Relaxed structures: Fm-3m LaMg3(111) on P63/mmc Ti2AlN(0001)

1 cell of LaMg3(111) on 3 of Ti2AlN(0001), with [1-10] along [1-100]; the film is strained by −2.4% and −2.4% in the plane and +1.8% along its normal. The learned potential PET-MAD placed the film on the substrate, for up to three pairs of terminations. DFT then relaxed up to 6 Å on each side of the interface, with the rest of the substrate held and the rest of the film rigid, and the same atoms of each slab alone.

The interface (6 Al, 3 La, 9 Mg, 6 N and 12 Ti atoms), relaxed in r2SCAN+rVV10:
36
Lattice="0 5.1531 0 -4.4627 -2.5765 0 0 0 38.4" pbc="T T F"
Al -4.462 -0.862 6.581
Al -2.974 1.715 6.581
Al -1.486 4.291 6.581
Ti -1.488 0.858 8.809
Ti -2.975 3.434 8.809
Ti 0 3.434 8.809
N -2.976 0.001 9.98
N -0.001 0.001 9.98
N -1.489 2.577 9.98
Ti -1.488 -0.859 11.142
Ti -2.976 1.718 11.142
Ti -0.001 1.718 11.142
Al -2.975 -1.718 13.348
Al -1.488 0.859 13.348
Al 0 3.435 13.348
Ti -4.46 -0.861 15.583
Ti -2.973 1.716 15.584
Ti -1.485 4.292 15.582
N -2.974 0.006 16.748
N -4.455 2.572 16.748
N -1.493 2.57 16.748
Ti -2.975 -1.703 17.883
Ti -1.478 0.852 17.881
Ti -0.014 3.427 17.882
Mg -2.979 1.718 20.119
Mg -0.002 1.719 20.643
Mg -1.491 -0.86 20.733
La -2.981 1.722 23.184
Mg -1.498 -0.864 24.368
Mg -0.006 1.72 25.387
Mg -2.983 1.72 26.428
La -1.497 -0.856 27.529
Mg -0.007 1.72 28.753
Mg -2.983 1.719 29.76
Mg -1.495 -0.857 30.679
La -0.008 1.721 31.978

The strained slab of Fm-3m LaMg3(111) alone (3 La and 9 Mg atoms), relaxed in r2SCAN+rVV10:
12
Lattice="0 5.1531 0 -4.4627 -2.5765 0 0 0 25.6" pbc="T T F"
Mg -2.982 1.705 6.837
Mg -1.497 4.276 8.041
Mg -0.002 1.712 8.295
La -2.978 1.711 9.909
Mg -1.493 4.282 11.155
Mg -0.004 1.71 12.172
Mg -2.98 1.71 13.212
La -1.494 4.287 14.314
Mg -0.004 1.71 15.538
Mg -2.98 1.709 16.544
Mg -1.493 4.286 17.464
La -0.006 1.711 18.762

The interface (6 Al, 3 La, 9 Mg, 6 N and 12 Ti atoms), relaxed in r2SCAN+rVV10:
36
Lattice="0 5.1531 0 -4.4627 -2.5765 0 0 0 38.4" pbc="T T F"
Al -4.462 -0.862 6.739
Al -2.974 1.715 6.739
Al -1.486 4.291 6.739
Ti -1.488 0.858 8.966
Ti -2.975 3.434 8.966
Ti 0 3.434 8.966
N -2.976 0.001 10.138
N -0.001 0.001 10.138
N -1.489 2.577 10.138
Ti -1.488 -0.859 11.299
Ti -2.976 1.718 11.299
Ti -0.001 1.718 11.299
Al -2.975 -1.718 13.506
Al -1.488 0.859 13.506
Al 0 3.435 13.506
Ti -4.456 -0.861 15.739
Ti -2.968 1.717 15.747
Ti -1.482 4.292 15.746
N -2.954 0.011 16.905
N -4.454 2.557 16.906
N -1.497 2.582 16.905
Ti -1.453 0.856 18.048
Ti -2.982 -1.691 18.05
Ti -0.01 3.41 18.05
Mg -2.989 1.729 20.381
La -1.5 -0.836 21.092
Mg -0.003 1.746 22.29
Mg -2.975 1.734 23.417
Mg -1.484 -0.84 24.36
La 0 1.731 25.548
Mg -2.974 1.731 26.701
Mg -1.485 -0.85 27.736
Mg -4.46 -0.847 28.691
La -2.975 1.729 29.962
Mg -1.485 -0.849 31.184
Mg -4.46 -0.85 31.721

The strained slab of Fm-3m LaMg3(111) alone (3 La and 9 Mg atoms), relaxed in r2SCAN+rVV10:
12
Lattice="0 5.1531 0 -4.4627 -2.5765 0 0 0 25.6" pbc="T T F"
Mg -2.933 1.741 6.888
La -1.448 4.31 8.077
Mg -4.425 -0.846 9.159
Mg -2.934 1.736 10.249
Mg -1.447 4.313 11.281
La -4.421 -0.842 12.393
Mg -2.933 1.734 13.546
Mg -1.444 4.307 14.581
Mg -4.419 -0.844 15.536
La -2.934 1.733 16.806
Mg -1.444 4.308 18.029
Mg -4.419 -0.846 18.566

The interface (6 Al, 3 La, 9 Mg, 6 N and 12 Ti atoms), relaxed in r2SCAN+rVV10:
36
Lattice="0 5.1531 0 -4.4627 -2.5765 0 0 0 40.32" pbc="T T F"
Al -4.462 -0.862 7.426
Al -2.974 1.715 7.426
Al -1.486 4.291 7.426
Ti -1.488 0.858 9.654
Ti -2.975 3.434 9.654
Ti 0 3.434 9.654
N -2.976 0.001 10.825
N -0.001 0.001 10.825
N -1.489 2.577 10.825
Ti -1.488 -0.859 11.987
Ti -2.976 1.718 11.987
Ti -0.001 1.718 11.987
Al -2.975 -1.718 14.193
Al -1.488 0.859 14.193
Al 0 3.435 14.193
Ti -1.492 -0.854 16.432
Ti -2.965 1.72 16.434
Ti -0.001 1.706 16.434
N -2.954 -0.009 17.596
N -0.004 0.021 17.598
N -1.505 2.561 17.596
Ti -0.004 3.434 18.648
Ti -2.978 -1.718 18.795
Ti -1.489 0.859 18.824
La -4.46 0.844 21.091
Mg -2.973 3.418 22.048
Mg -1.486 0.847 23.266
Mg 0 3.424 24.331
La -2.974 3.425 25.338
Mg -1.49 0.842 26.552
Mg -0.002 3.418 27.594
Mg -2.974 3.42 28.541
La -1.49 0.844 29.813
Mg -0.001 3.414 31.419
Mg -2.975 3.414 31.642
Mg -1.491 0.839 32.902

The strained slab of Fm-3m LaMg3(111) alone (3 La and 9 Mg atoms), relaxed in r2SCAN+rVV10:
12
Lattice="0 5.1531 0 -4.4627 -2.5765 0 0 0 25.6" pbc="T T F"
La -0.019 3.416 6.828
Mg -2.994 3.418 8.065
Mg -1.506 0.839 9.041
Mg -0.018 3.416 10.08
La -2.989 3.421 11.244
Mg -1.502 0.841 12.427
Mg -0.014 3.417 13.469
Mg -2.986 3.419 14.416
La -1.502 0.843 15.688
Mg -0.013 3.413 17.293
Mg -2.987 3.413 17.517
Mg -1.503 0.838 18.776
